Relaxed structures: Pnma Sr2Ge(001) on I-42m Cu2HgGeS4(110)

2 cells of Sr2Ge(001) on 2 of Cu2HgGeS4(110), with [100] along [1-10]; the film is strained by +1.6% and −4.2% in the plane and +0.9% along its normal. The learned potential PET-MAD placed the film on the substrate, for up to three pairs of terminations. DFT then relaxed up to 6 Å on each side of the interface, with the rest of the substrate held and the rest of the film rigid, and the same atoms of each slab alone.

The interface (24 Cu, 32 Ge, 12 Hg, 48 S and 40 Sr atoms), relaxed in r2SCAN+rVV10:
156
Lattice="4.6348 6.2309 0 -8.3767 6.2309 0 0 0 60.48" pbc="T T F"
S -0.852 0.709 6.842
S -2.723 6.94 6.842
Cu -4.664 6.711 7.629
Cu 1.842 6.712 7.629
S -1.59 4.013 8.722
Ge -1.927 6.239 8.722
Ge 4.579 6.239 8.722
S -3.461 10.244 8.722
S -6.252 6.873 9.019
S 0.254 6.873 9.019
Hg -3.766 3.097 9.241
Hg -5.637 9.328 9.241
S -1.092 0.829 10.589
S -2.963 7.06 10.589
Cu -1.001 3.138 10.751
Cu -2.872 9.368 10.751
Cu -5.051 6.194 10.871
Cu 1.454 6.194 10.871
S 1.155 3.945 11.015
S -0.716 10.176 11.015
Hg 0 0 12.756
Ge -4.188 3.115 12.756
Ge 2.317 3.115 12.756
S -2.01 3.673 12.756
Hg -1.871 6.231 12.756
S -5.967 7.1 12.756
S 0.539 7.1 12.756
S -3.881 9.904 12.756
S -5.324 3.96 14.503
S 1.182 3.96 14.503
Cu -0.936 3.115 14.697
Cu -5.124 6.231 14.697
Cu 1.382 6.231 14.697
Cu -2.806 9.346 14.697
S -1.135 0.844 14.891
S -3.006 7.075 14.891
Ge 0 0 16.639
Hg -4.188 3.115 16.639
Hg 2.317 3.115 16.639
S -1.779 3.984 16.639
Ge -1.871 6.231 16.639
S -6.199 6.789 16.639
S 0.307 6.789 16.639
S -3.65 10.215 16.639
S -1.135 0.844 18.386
S -3.006 7.075 18.386
Cu -0.936 3.115 18.58
Cu -5.124 6.231 18.58
Cu 1.382 6.231 18.58
Cu -2.806 9.346 18.58
S -5.323 3.96 18.774
S 1.182 3.96 18.774
Hg 0 0 20.521
Ge -4.188 3.115 20.521
Ge 2.317 3.115 20.521
S -2.01 3.673 20.521
Hg -1.871 6.231 20.521
S -5.967 7.1 20.521
S 0.539 7.1 20.521
S -3.881 9.904 20.521
S -5.323 3.96 22.269
S 1.182 3.96 22.269
Cu -0.936 3.115 22.463
Cu -5.124 6.231 22.463
Cu 1.382 6.231 22.463
Cu -2.806 9.346 22.463
S -1.135 0.844 22.657
S -3.006 7.075 22.657
Ge 0 0 24.404
Hg -4.188 3.115 24.404
Hg 2.317 3.115 24.404
S -1.779 3.984 24.404
Ge -1.871 6.231 24.404
S -6.199 6.789 24.404
S 0.307 6.789 24.404
S -3.65 10.215 24.404
S -1.158 0.868 26.117
S -2.881 7.011 26.238
Cu -5.002 6.245 26.28
Cu -2.786 9.296 26.302
Cu -0.972 3.154 26.424
S -5.343 4.002 26.414
Cu 1.36 6.252 26.374
S 1.155 3.997 26.626
Ge -4.207 3.177 28.127
S -6.139 7.022 28.093
Ge -5.982 9.207 28.176
S 0.407 7.166 28.27
S -3.864 9.842 28.259
S -2.051 3.726 28.407
Hg -0.422 0.555 28.647
Hg -2.306 6.269 29.018
S -0.938 10.168 29.747
Cu 1.938 6.393 29.76
Cu -2.819 8.583 29.867
S 1.756 3.213 30.468
Sr -5.263 6.558 30.865
Sr -4.03 11.012 31.064
Sr -0.966 2.549 31.226
Sr -0.065 8.048 31.264
Ge 1.224 5.197 31.738
Ge -3.03 8.093 32.205
Sr -1.539 5.697 33.489
Sr -5.741 8.995 33.49
Ge -7.481 6.444 33.607
Ge -3.113 3.109 33.716
Sr 2.389 6.406 34.417
Sr -1.717 9.689 34.364
Sr -4.291 6.449 35.68
Sr -0.17 3.199 35.805
Ge -0.988 6.389 36.554
Ge -5.176 9.504 36.554
Sr 0.9 8.938 36.746
Sr -3.289 12.054 36.746
Sr 1.547 5.421 38.287
Sr -2.642 8.537 38.287
Ge -1.2 1.739 38.477
Ge -5.389 4.854 38.477
Sr -2.06 4.939 39.235
Sr -6.248 8.054 39.235
Sr 0.258 8.049 40.627
Sr -3.93 11.164 40.627
Ge 1.117 4.853 41.379
Ge -3.071 7.969 41.379
Sr -0.773 2.302 41.571
Sr -4.962 5.418 41.571
Sr -1.42 5.822 43.117
Sr -5.608 8.937 43.117
Ge -3.305 3.272 43.307
Ge -7.493 6.387 43.307
Sr 2.191 6.306 44.06
Sr -1.997 9.422 44.06
Sr -0.127 3.194 45.457
Sr -4.315 6.309 45.457
Ge -0.988 6.389 46.209
Ge -5.176 9.504 46.209
Sr 0.9 8.938 46.401
Sr -3.289 12.054 46.401
Sr 1.547 5.421 47.943
Sr -2.642 8.537 47.943
Ge -1.2 1.739 48.133
Ge -5.389 4.854 48.133
Sr -2.06 4.939 48.89
Sr -6.248 8.054 48.89
Sr 0.219 8.003 50.29
Sr -3.97 11.119 50.29
Ge 1.17 4.917 51.134
Ge -3.018 8.032 51.134
Sr -0.713 2.382 51.172
Sr -4.902 5.498 51.172
Ge -3.348 3.216 52.805
Ge -7.536 6.331 52.805
Sr -1.508 5.688 52.93
Sr -5.696 8.803 52.93
Sr 2.47 6.658 53.645
Sr -1.719 9.774 53.645

The strained slab of Pnma Sr2Ge(001) alone (20 Ge and 40 Sr atoms), relaxed in r2SCAN+rVV10:
60
Lattice="4.6348 6.2309 0 -8.3767 6.2309 0 0 0 35.84" pbc="T T F"
Sr -0.057 7.769 6.603
Sr -4.244 10.886 6.604
Sr -0.725 2.498 7.363
Sr -4.912 5.612 7.362
Ge -3.054 8.11 7.45
Ge 1.134 4.994 7.451
Ge -3.389 3.29 9.126
Sr -1.498 5.828 9.092
Ge -7.577 6.405 9.126
Sr -5.686 8.943 9.091
Sr 2.206 6.439 9.971
Sr -1.982 9.554 9.97
Sr -0.134 3.281 11.386
Sr -4.324 6.397 11.386
Ge -1.029 6.446 12.134
Ge -5.218 9.561 12.134
Sr 0.858 8.995 12.326
Sr -3.33 12.111 12.326
Sr 1.505 5.478 13.868
Sr -2.684 8.593 13.868
Ge -1.242 1.796 14.058
Ge -5.431 4.911 14.058
Sr -2.102 4.995 14.816
Sr -6.29 8.111 14.816
Sr 0.216 8.106 16.207
Sr -3.972 11.221 16.207
Ge 1.075 4.91 16.959
Ge -3.114 8.025 16.959
Sr -0.815 2.359 17.152
Sr -5.004 5.474 17.152
Sr -1.462 5.878 18.698
Sr -5.65 8.994 18.698
Ge -3.347 3.328 18.888
Ge -7.535 6.444 18.888
Sr 2.149 6.363 19.641
Sr -2.039 9.478 19.641
Sr -0.169 3.25 21.037
Sr -4.357 6.366 21.037
Ge -1.029 6.446 21.79
Ge -5.218 9.561 21.79
Sr 0.858 8.995 21.982
Sr -3.33 12.111 21.982
Sr 1.505 5.478 23.523
Sr -2.684 8.593 23.523
Ge -1.242 1.796 23.713
Ge -5.431 4.911 23.713
Sr -2.102 4.995 24.471
Sr -6.29 8.111 24.471
Sr 0.177 8.06 25.871
Sr -4.012 11.175 25.871
Ge 1.128 4.974 26.714
Ge -3.06 8.089 26.714
Sr -0.755 2.439 26.753
Sr -4.944 5.555 26.753
Ge -3.39 3.272 28.386
Ge -7.578 6.388 28.386
Sr -1.55 5.745 28.511
Sr -5.738 8.86 28.511
Sr 2.428 6.715 29.226
Sr -1.761 9.831 29.226
